Relaxed structures: P6/mmm ScB2(10-11) on P-3m1 Hf2N2S(0001)

4 cells of ScB2(10-11) on 5 of Hf2N2S(0001), with [1-210] along [1-100]; the film is strained by +0.1% and −1.6% in the plane and +0.3% along its normal. The learned potential PET-MAD placed the film on the substrate, for up to three pairs of terminations. DFT then relaxed up to 6 Å on each side of the interface, with the rest of the substrate held and the rest of the film rigid, and the same atoms of each slab alone.

The interface (48 B, 40 Hf, 40 N, 20 S and 24 Sc atoms), relaxed in r2SCAN+rVV10:
172
Lattice="0 6.1848 0 -8.927 -3.0924 0 0 0 50.4" pbc="T T F"
N -5.357 -1.029 6.755
N -7.142 2.063 6.755
N -3.571 2.063 6.755
N -0.001 2.063 6.755
N -1.786 5.155 6.755
Hf -7.142 -2.061 7.288
Hf -5.357 1.032 7.288
Hf -1.786 1.032 7.288
Hf -3.571 4.124 7.288
Hf -0.001 4.124 7.288
S -8.926 -3.09 9.182
S -7.14 0.003 9.182
S -3.57 0.003 9.182
S -5.355 3.095 9.182
S -1.784 3.095 9.182
Hf -5.357 -1.031 11.067
Hf -7.143 2.062 11.067
Hf -3.572 2.062 11.067
Hf -0.001 2.062 11.067
Hf -1.787 5.154 11.067
N -7.142 -2.062 11.517
N -5.356 1.031 11.517
N -1.785 1.031 11.517
N -3.571 4.123 11.517
N 0 4.123 11.517
N -5.356 -1.031 13.237
N -7.142 2.062 13.237
N -3.571 2.062 13.237
N 0 2.062 13.237
N -1.785 5.154 13.237
Hf -7.142 -2.062 13.682
Hf -5.356 1.031 13.682
Hf -1.785 1.031 13.682
Hf -3.571 4.123 13.682
Hf 0 4.123 13.682
S -7.142 0 15.574
S -3.571 0 15.574
S 0 0 15.574
S -5.356 3.092 15.574
S -1.785 3.092 15.574
Hf -5.356 -1.031 17.466
Hf -7.142 2.062 17.466
Hf -3.571 2.062 17.466
Hf 0 2.062 17.466
Hf -1.785 5.154 17.466
N -7.142 -2.062 17.911
N -5.356 1.031 17.911
N -1.785 1.031 17.911
N -3.571 4.123 17.911
N 0 4.123 17.911
N -5.356 -1.031 19.631
N -7.142 2.062 19.631
N -3.571 2.062 19.631
N 0 2.062 19.631
N -1.785 5.154 19.631
Hf -7.142 -2.062 20.076
Hf -5.356 1.031 20.076
Hf -1.785 1.031 20.076
Hf -3.571 4.123 20.076
Hf 0 4.123 20.076
S -7.142 0 21.968
S -3.571 0 21.968
S 0 0 21.968
S -5.356 3.092 21.968
S -1.785 3.092 21.968
Hf -5.356 -1.031 23.86
Hf -7.142 2.062 23.86
Hf -3.571 2.062 23.86
Hf 0 2.062 23.86
Hf -1.785 5.154 23.86
N -7.142 -2.062 24.305
N -5.356 1.031 24.305
N -1.785 1.031 24.305
N -3.571 4.123 24.305
N 0 4.123 24.305
N -8.925 -1.027 26.024
N -5.366 -1.037 26.037
N -7.129 2.045 26.049
N -3.58 2.069 26.026
N -1.779 5.164 26.036
Hf -7.139 -2.067 26.447
Hf -5.344 1.023 26.449
Hf -1.786 1.046 26.45
Hf -3.563 4.128 26.462
Hf -0.004 4.118 26.458
S -8.797 -3.046 28.329
S -3.621 0.007 28.304
S -1.81 3.07 28.371
S -7.202 -0.121 28.463
S -5.323 3.082 28.494
Hf -1.704 5.256 29.878
Hf -7.206 1.9 30.113
Hf -5.198 -1.016 30.172
Hf -3.575 2.089 30.439
Hf -8.876 -1.051 30.497
N -1.761 0.978 30.617
N -5.48 0.972 30.763
N -0.169 4.164 30.879
N -3.295 4.562 30.979
N -7.082 -2.285 31.187
B -8.289 0.876 32.245
B -3.865 -1.026 32.346
B -8.062 -2.349 32.451
Sc -6.074 2.31 32.739
B -3.648 2.266 32.679
Sc -1.753 3.842 32.661
Sc -6.227 -0.743 32.788
Sc -1.724 0.795 32.755
B -8.722 -0.789 33.01
B -4.137 0.687 33.167
B -8.658 2.353 33.176
B -4.263 3.759 33.274
B -5.329 0.718 34.542
B -0.871 2.306 34.525
B -0.877 5.404 34.531
B -5.351 3.825 34.606
Sc -7.837 -2.33 34.904
Sc -3.367 -0.824 34.898
Sc -7.848 0.759 34.867
Sc -3.364 2.275 34.975
B -1.404 3.843 35.248
B -5.907 -0.807 35.273
B -1.404 0.75 35.276
B -5.897 2.272 35.28
B -7.006 -0.799 36.706
B -2.52 0.74 36.718
B -7.002 2.279 36.707
B -2.518 3.84 36.709
Sc -0.568 2.291 37.047
Sc -5.041 0.736 37.055
Sc -5.037 3.832 37.066
Sc -0.572 5.378 37.055
B -7.547 -2.352 37.421
B -3.084 -0.806 37.421
B -7.547 0.74 37.421
B -3.084 2.287 37.421
B -8.656 -2.352 38.864
B -4.193 -0.806 38.864
B -8.656 0.74 38.864
B -4.193 2.286 38.864
Sc -6.689 -0.804 39.217
Sc -2.226 0.742 39.217
Sc -6.689 2.288 39.217
Sc -2.226 3.835 39.217
B -4.738 0.74 39.569
B -0.275 2.286 39.569
B -4.738 3.833 39.569
B -0.275 5.379 39.569
B -5.83 0.74 41.031
B -1.366 2.286 41.031
B -5.83 3.832 41.031
B -1.366 5.378 41.031
Sc -8.334 -2.351 41.321
Sc -3.87 -0.805 41.321
Sc -8.334 0.741 41.321
Sc -3.87 2.287 41.321
B -6.355 -0.807 41.737
B -1.891 0.74 41.737
B -6.355 2.286 41.737
B -1.891 3.832 41.737
B -7.529 -0.807 43.212
B -3.066 0.739 43.212
B -7.529 2.285 43.212
B -3.066 3.831 43.212
Sc -5.544 0.741 43.583
Sc -1.08 2.287 43.583
Sc -5.544 3.834 43.583
Sc -1.08 5.38 43.583
B -8.102 -2.356 43.673
B -3.638 -0.81 43.673
B -8.102 0.736 43.673
B -3.638 2.283 43.673

The strained slab of P6/mmm ScB2(10-11) alone (48 B and 24 Sc atoms), relaxed in r2SCAN+rVV10:
72
Lattice="0 6.1848 0 -8.927 -3.0924 0 0 0 25.6" pbc="T T F"
B -8.045 -2.355 7.275
B -3.581 -0.808 7.275
B -8.045 0.738 7.275
B -3.582 2.284 7.275
Sc -6.133 -0.809 7.351
Sc -1.67 0.737 7.351
Sc -6.133 2.284 7.351
Sc -1.67 3.83 7.351
B -8.615 -0.81 7.755
B -4.152 0.736 7.755
B -8.615 2.282 7.755
B -4.152 3.829 7.755
B -5.332 0.737 9.203
B -0.869 2.283 9.203
B -5.332 3.829 9.203
B -0.869 5.376 9.203
Sc -7.804 -2.355 9.606
Sc -3.341 -0.809 9.606
Sc -7.804 0.737 9.606
Sc -3.341 2.283 9.606
B -5.857 -0.81 9.912
B -1.394 0.736 9.912
B -5.857 2.282 9.912
B -1.393 3.829 9.912
B -6.958 -0.81 11.369
B -2.494 0.736 11.369
B -6.958 2.283 11.369
B -2.494 3.829 11.369
Sc -4.999 0.735 11.703
Sc -0.535 2.282 11.703
Sc -4.999 3.828 11.703
Sc -0.535 5.374 11.703
B -7.508 -2.358 12.079
B -3.044 -0.812 12.079
B -7.508 0.734 12.079
B -3.044 2.28 12.079
B -8.617 -2.359 13.523
B -4.154 -0.812 13.523
B -8.617 0.734 13.523
B -4.154 2.28 13.523
Sc -6.65 -0.81 13.876
Sc -2.186 0.736 13.876
Sc -6.65 2.282 13.876
Sc -2.186 3.829 13.876
B -4.699 0.734 14.228
B -0.235 2.28 14.228
B -4.699 3.826 14.228
B -0.235 5.373 14.228
B -5.79 0.733 15.69
B -1.327 2.28 15.69
B -5.79 3.826 15.69
B -1.327 5.372 15.69
Sc -8.294 -2.357 15.98
Sc -3.83 -0.811 15.98
Sc -8.294 0.735 15.98
Sc -3.83 2.281 15.98
B -6.316 -0.813 16.395
B -1.852 0.733 16.395
B -6.316 2.28 16.395
B -1.852 3.826 16.395
B -7.49 -0.813 17.871
B -3.026 0.733 17.871
B -7.49 2.279 17.871
B -3.026 3.825 17.871
Sc -5.504 0.735 18.242
Sc -1.041 2.281 18.242
Sc -5.504 3.828 18.242
Sc -1.041 5.374 18.242
B -8.062 -2.362 18.332
B -3.599 -0.816 18.332
B -8.062 0.73 18.332
B -3.599 2.276 18.332
